Relaxed crystal structures

ScVGe (I4/mmm), relaxed in r2SCAN:
{"group": "I4/mmm", "cell": {"a": 3.745, "c": 14.567}, "sites": [["V", "4c", 0, 0.5, 0], ["Sc", "4e", 0, 0, 0.3261], ["Ge", "4e", 0, 0, 0.1261]]}

VMnGe (Pmmn), relaxed in r2SCAN:
{"group": "Pmmn", "origin": 2, "cell": {"a": 3.307, "b": 3.97, "c": 6.448}, "sites": [["V", "2a", 0.25, 0.25, 0.1725], ["Mn", "2b", 0.25, 0.75, 0.5209], ["Ge", "2a", 0.25, 0.25, 0.7773]]}

VFeRh (I4mm), relaxed in r2SCAN:
{"group": "I4mm", "cell": {"a": 2.986, "c": 8.897}, "sites": [["Fe", "2a", 0, 0, 0], ["V", "2a", 0, 0, 0.6492], ["Rh", "2a", 0, 0, 0.3243]]}

VCoRh (I4mm), relaxed in r2SCAN:
{"group": "I4mm", "cell": {"a": 2.982, "c": 8.597}, "sites": [["Co", "2a", 0, 0, 0], ["V", "2a", 0, 0, 0.646], ["Rh", "2a", 0, 0, 0.3166]]}

VFeB (Cmcm), relaxed in r2SCAN:
{"group": "Cmcm", "cell": {"a": 3.005, "b": 13.446, "c": 2.936}, "sites": [["V", "4c", 0, 0.4107, 0.25], ["Fe", "4c", 0, 0.2009, 0.25], ["B", "4c", 0, 0.0352, 0.25]]}

VFeH (P4/nmm), relaxed in r2SCAN:
{"group": "P4/nmm", "origin": 1, "cell": {"a": 2.956, "c": 6.399}, "sites": [["H", "2a", 0, 0, 0], ["V", "2c", 0, 0.5, 0.1676], ["Fe", "2c", 0, 0.5, 0.6096]]}

VMoMn (I4mm), relaxed in r2SCAN:
{"group": "I4mm", "cell": {"a": 3.078, "c": 8.993}, "sites": [["Mn", "2a", 0, 0, 0], ["V", "2a", 0, 0, 0.672], ["Mo", "2a", 0, 0, 0.3321]]}

VWFe (I4mm), relaxed in r2SCAN:
{"group": "I4mm", "cell": {"a": 3.023, "c": 8.922}, "sites": [["Fe", "2a", 0, 0, 0], ["V", "2a", 0, 0, 0.6575], ["W", "2a", 0, 0, 0.3313]]}

TiVRh (I4mm), relaxed in r2SCAN:
{"group": "I4mm", "cell": {"a": 3.043, "c": 9.411}, "sites": [["V", "2a", 0, 0, 0], ["Rh", "2a", 0, 0, 0.6676], ["Ti", "2a", 0, 0, 0.332]]}

VReMn (I4mm), relaxed in r2SCAN:
{"group": "I4mm", "cell": {"a": 3.034, "c": 8.886}, "sites": [["Mn", "2a", 0, 0, 0], ["V", "2a", 0, 0, 0.6684], ["Re", "2a", 0, 0, 0.327]]}
